Relaxed surfaces of TiSi9N16Ge2 (Pm)

Miller indices refer to the conventional cell with roughly a = 15.6 Å, b = 3.0 Å, c = 7.7 Å, beta = 120.2°. A slab's termination, or an adsorbate's site, needn't be the most stable one. Unless it was free, the lattice is the bulk crystal's, which may come from another functional.

A (10-1) slab (8 Ge, 64 N, 36 Si and 4 Ti atoms), relaxed in r2SCAN with the first 48 atoms held:
112
Lattice="5.908 0 0 0 13.4843 0 0 0 30.0919" pbc="T T F"
N 1.477 8.964 12.166
N 4.431 8.964 12.166
Ti 0 12.334 12.543
Ti 2.954 12.334 12.543
N 1.477 4.839 12.601
N 4.431 4.839 12.601
N 1.477 13.45 12.622
N 4.431 13.45 12.622
Ge 1.477 1.769 12.877
Ge 4.431 1.769 12.877
Si 0 5.306 13.441
Si 2.954 5.306 13.441
N 0 7.041 13.598
N 2.954 7.041 13.598
Si 1.477 7.988 13.618
Si 4.431 7.988 13.618
N 0 2.245 13.783
N 2.954 2.245 13.783
N 0 11.194 14.07
N 2.954 11.194 14.07
Si 1.477 10.739 14.852
Si 4.431 10.739 14.852
N 1.477 9.013 15.028
N 4.431 9.013 15.028
N 0 4.669 15.063
N 2.954 4.669 15.063
Si 0 2.966 15.332
Si 2.954 2.966 15.332
N 1.477 2.47 16.104
N 4.431 2.47 16.104
N 1.477 11.55 16.393
N 4.431 11.55 16.393
Si 0 5.705 16.452
Si 2.954 5.705 16.452
N 1.477 6.626 16.462
N 4.431 6.626 16.462
Si 1.477 8.347 16.628
Si 4.431 8.347 16.628
Si 0 11.969 17.229
Si 2.954 11.969 17.229
N 0 0.221 17.501
N 2.954 0.221 17.501
Ge 1.477 1.299 17.526
Ge 4.431 1.299 17.526
N 0 8.782 17.461
N 2.954 8.782 17.461
N 0 4.724 17.895
N 2.954 4.724 17.895
N 0 5.333 7.623
N 2.954 5.333 7.623
Si 0 6.915 7.721
Si 2.954 6.915 7.721
N 1.477 7.893 7.708
N 4.431 7.893 7.708
N 1.477 2.901 8.449
N 4.431 2.901 8.449
Si 0 3.924 8.539
Si 2.954 3.924 8.539
N 1.477 11.077 8.703
N 4.431 11.077 8.703
Si 1.477 9.269 8.879
Si 4.431 9.269 8.879
N 0 0.153 9.416
N 2.954 0.153 9.416
Si 0 11.826 9.398
Si 2.954 11.826 9.398
Ge 1.477 1.33 9.594
Ge 4.431 1.33 9.594
N 0 8.906 9.727
N 2.954 8.906 9.727
N 0 4.511 10.223
N 2.954 4.511 10.223
Si 1.477 4.099 11.013
Si 4.431 4.099 11.013
N 0 11.207 11.038
N 2.954 11.207 11.038
N 1.477 2.343 11.162
N 4.431 2.343 11.162
Si 0 9.517 11.388
Si 2.954 9.517 11.388
Si 1.477 4.151 18.64
Si 4.431 4.151 18.64
N 0 11.308 18.813
N 2.954 11.308 18.813
N 1.477 2.448 18.931
N 4.431 2.448 18.931
Si 0 9.561 19.016
Si 2.954 9.561 19.016
N 1.477 9.141 19.815
N 4.431 9.141 19.815
N 1.477 4.758 20.298
N 4.431 4.758 20.298
Ti 0 12.297 20.473
Ti 2.954 12.297 20.473
N 1.477 0.02 20.701
N 4.431 0.02 20.701
Ge 1.477 1.87 20.709
Ge 4.431 1.87 20.709
Si 0 4.442 21.163
Si 2.954 4.442 21.163
N 0 2.707 21.474
N 2.954 2.707 21.474
Si 1.477 9.67 21.513
Si 4.431 9.67 21.513
N 0 10.673 21.581
N 2.954 10.673 21.581
N 0 5.769 22.35
N 2.954 5.769 22.35
Si 1.477 6.729 22.355
Si 4.431 6.729 22.355
N 1.477 8.3 22.465
N 4.431 8.3 22.465

A (10-1) slab (4 Ge, 32 N, 18 Si and 2 Ti atoms), relaxed in r2SCAN with the first 23 atoms held:
56
Lattice="2.954 0 0 0 13.4843 0 0 0 29.7496" pbc="T T F"
Si 0 11.969 12.036
N 0 0.221 12.308
Ge 1.477 1.299 12.333
N 0 8.782 12.268
N 0 4.724 12.701
Si 1.477 4.233 13.506
N 0 11.214 13.578
N 1.477 2.512 13.709
Si 0 9.511 13.854
N 1.477 9.043 14.686
N 1.477 0.045 15.142
N 1.477 4.919 15.122
Ti 0 12.414 15.063
Ge 1.477 1.849 15.398
Si 0 5.386 15.961
N 0 7.121 16.118
Si 1.477 8.067 16.138
N 0 2.325 16.303
N 0 11.274 16.59
Si 1.477 10.819 17.373
N 1.477 9.093 17.549
N 0 4.749 17.584
Si 0 3.046 17.852
N 1.477 13.398 6.952
Ge 1.477 2.424 7.071
N 1.477 4.611 7.5
Ti 0 13.283 7.965
Si 0 5.075 8.164
N 0 1.958 8.413
N 0 6.887 8.473
N 0 11.388 8.883
Si 1.477 7.485 9.108
Si 1.477 10.848 9.573
N 1.477 9.03 9.834
N 0 4.477 9.856
Si 0 2.724 9.964
N 1.477 2.293 10.804
N 1.477 6.651 10.964
Si 0 5.547 11.146
N 1.477 11.515 11.216
Si 1.477 8.436 11.452
N 1.477 2.673 18.753
N 1.477 11.538 18.941
Si 0 5.805 18.958
N 1.477 6.699 18.98
Si 1.477 8.436 19.172
Si 0 11.926 19.805
N 0 0.182 19.92
N 0 8.838 19.962
Ge 1.477 1.131 20.307
N 0 4.639 20.263
Si 1.477 3.722 20.44
N 0 11.295 21.394
N 1.477 2.436 21.495
Si 0 9.584 21.592
N 1.477 9.273 22.328

A (30-1) slab (6 Ge, 48 N, 27 Si and 3 Ti atoms), relaxed in r2SCAN with the first 31 atoms held:
84
Lattice="2.954 0 0 0 20.3851 0 0 0 29.1697" pbc="T T F"
N 0 8.758 11.615
N 1.477 4.443 12.492
N 0 11.418 12.452
N 1.477 18.034 12.589
Si 0 14.694 12.781
N 1.477 13.758 12.971
Ge 1.477 2.731 13.094
Si 1.477 12.021 13.182
Si 0 8.384 13.307
N 0 6.651 13.508
Si 0 17.676 13.453
Si 1.477 5.721 13.662
N 0 16.016 13.889
N 0 2.357 14.046
N 1.477 8.979 14.011
N 1.477 11.624 14.88
N 0 18.606 14.945
N 1.477 4.947 15.237
Si 1.477 9.978 15.421
Si 0 1.656 15.604
N 1.477 0.748 15.734
Ti 0 15.676 15.768
Ge 1.477 19.291 15.777
N 0 13.775 15.904
Si 0 4.617 16.139
Si 1.477 12.885 16.071
N 0 9.632 16.295
N 0 2.972 16.717
N 1.477 16.345 16.664
N 0 5.632 17.555
N 1.477 19.042 17.594
N 1.477 2.499 6.613
N 0 13.342 6.973
Si 1.477 12.385 7.144
Si 0 2.106 7.19
N 1.477 10.815 7.268
N 0 16.536 7.52
Si 0 14.814 7.954
N 1.477 19.066 8.023
Si 1.477 17.321 8.126
N 0 1.09 8.594
Ge 1.477 9.658 8.608
Si 0 19.797 8.692
N 0 8.567 8.849
N 1.477 14.638 8.85
N 1.477 17.152 9.854
N 0 3.899 9.99
N 1.477 10.701 10.195
Ti 0 1.98 10.337
Si 0 7.583 10.317
N 1.477 6.613 10.378
Si 1.477 15.544 10.353
N 0 19.396 10.449
Ge 1.477 4.77 10.659
Si 1.477 18.544 10.894
Si 0 10.415 11.06
N 0 15.212 11.164
N 1.477 1.809 11.468
N 1.477 12.139 17.58
Si 0 9.021 17.951
Ge 1.477 17.321 18.237
Si 1.477 6.165 18.296
N 1.477 8.053 18.325
Si 0 11.917 18.424
Si 0 2.683 18.473
N 0 0.9 18.653
Si 1.477 20.355 18.771
N 0 10.334 19.045
N 1.477 3.319 19.124
N 0 17.02 19.337
N 0 13.098 19.664
N 1.477 6.034 19.974
N 1.477 19.368 20.239
Si 1.477 7.631 20.446
Si 1.477 4.284 20.698
Ge 1.477 13.258 20.701
Si 0 18.509 20.678
N 0 8.375 20.988
Ti 0 10.424 20.976
N 1.477 15.043 21.223
Si 0 16.026 21.157
N 0 4.113 21.413
N 1.477 11.494 21.504
N 0 17.458 21.932

A (20-3) slab (10 Ge, 80 N, 45 Si and 5 Ti atoms), relaxed in r2SCAN with the first 42 atoms held:
140
Lattice="2.954 0 0 0 41.26 0 0 0 26.6014" pbc="T T F"
Si 0 7.313 11.144
Si 1.477 39.972 11.152
N 1.477 4.07 11.406
N 1.477 24.48 11.365
N 0 10.524 11.56
N 1.477 17.88 11.627
N 1.477 38.31 11.647
N 0 31.428 11.689
N 0 13.158 12.392
N 0 34.049 12.494
N 1.477 41.057 12.514
N 1.477 20.509 12.564
N 0 6.619 12.744
N 0 27.026 12.819
Ge 1.477 3.185 13.022
Si 0 11.537 12.981
Si 1.477 23.792 12.974
N 0 22.859 13.131
Si 0 32.426 13.076
N 0 2.122 13.199
Si 0 0.365 13.257
Si 0 21.125 13.302
Si 1.477 37.954 13.344
Ge 1.477 17.545 13.409
N 1.477 15.725 13.496
N 1.477 36.233 13.502
Si 1.477 6.287 13.626
Ti 0 14.614 13.627
Si 1.477 26.726 13.673
Si 0 35.326 13.664
N 1.477 11.233 13.886
N 1.477 32.083 13.927
N 1.477 4.634 14.147
N 0 38.537 14.081
N 0 18.182 14.21
N 1.477 25.064 14.168
N 0 41.171 14.913
N 0 20.802 15.015
N 1.477 27.81 15.035
N 1.477 7.263 15.085
N 0 13.78 15.34
N 0 34.632 15.265
N 1.477 22.499 7.206
Si 0 21.521 7.354
N 1.477 1.655 7.498
N 0 19.957 7.506
N 0 40.199 7.497
N 1.477 25.749 7.634
N 1.477 5.292 7.711
N 0 12.207 7.691
N 0 33.134 7.695
N 0 28.333 7.962
Ti 0 0.569 8.097
Si 1.477 24.005 8.134
Ge 1.477 3.354 8.181
N 0 7.843 8.152
Si 0 26.567 8.18
Si 0 6.053 8.289
Si 1.477 32.878 8.348
Si 1.477 12.064 8.398
Ge 1.477 29.281 8.583
Si 1.477 8.637 8.686
Si 0 18.812 8.744
Si 0 39.083 8.737
N 1.477 17.824 8.87
N 1.477 31.052 8.938
N 0 23.878 9.036
N 1.477 38.149 8.997
N 1.477 10.241 9.092
N 0 3.325 9.244
N 0 26.415 9.919
N 0 5.99 10.041
N 1.477 12.983 9.991
N 1.477 33.657 10.077
N 0 19.794 10.245
N 0 40.262 10.196
Ge 1.477 16.556 10.332
Si 1.477 37.072 10.399
N 0 15.432 10.47
Si 0 24.8 10.535
N 0 36.115 10.497
Si 0 4.377 10.602
N 1.477 29.01 10.585
N 1.477 8.239 10.738
Si 0 13.636 10.655
Ge 1.477 30.988 10.745
Si 0 34.337 10.714
Si 1.477 10.115 10.773
Si 1.477 19.539 11.122
Ti 0 27.861 11.094
Si 0 39.537 15.489
Si 1.477 10.665 15.568
Si 0 19.166 15.591
Ge 1.477 31.264 15.588
Si 0 28.269 15.842
Si 1.477 24.661 15.931
N 0 30.161 15.949
Ge 1.477 4.344 15.996
Si 0 7.112 16.031
N 0 9.797 15.982
Si 1.477 13.568 16.144
Si 1.477 34.292 16.101
N 1.477 22.921 16.237
Ti 0 1.288 16.298
N 1.477 2.512 16.264
Si 0 21.944 16.325
N 1.477 39.296 16.37
N 1.477 18.883 16.455
N 0 25.34 16.545
N 0 5.31 16.6
N 1.477 11.977 16.679
N 1.477 32.686 16.715
N 0 28.021 17.52
N 0 7.683 17.616
N 1.477 14.543 17.603
N 1.477 35.247 17.582
N 0 20.828 17.738
N 0 41.217 17.723
Si 0 9.374 17.753
Si 1.477 19.84 17.943
Si 1.477 40.239 17.892
Si 0 26.222 18.127
Ti 0 29.765 18.092
Si 1.477 11.852 18.393
N 1.477 10.07 18.46
Si 0 14.42 18.5
Si 0 35.146 18.496
Si 0 6.124 18.56
Ge 1.477 32.566 18.584
N 1.477 26.109 18.842
N 1.477 30.751 18.771
N 0 12.669 18.976
N 1.477 5.725 19.122
Ge 1.477 17.056 19.225
N 1.477 18.747 19.242
N 0 33.52 19.164
N 1.477 39.161 19.162
Si 1.477 37.597 19.298
N 0 15.951 19.419
N 0 36.646 19.425
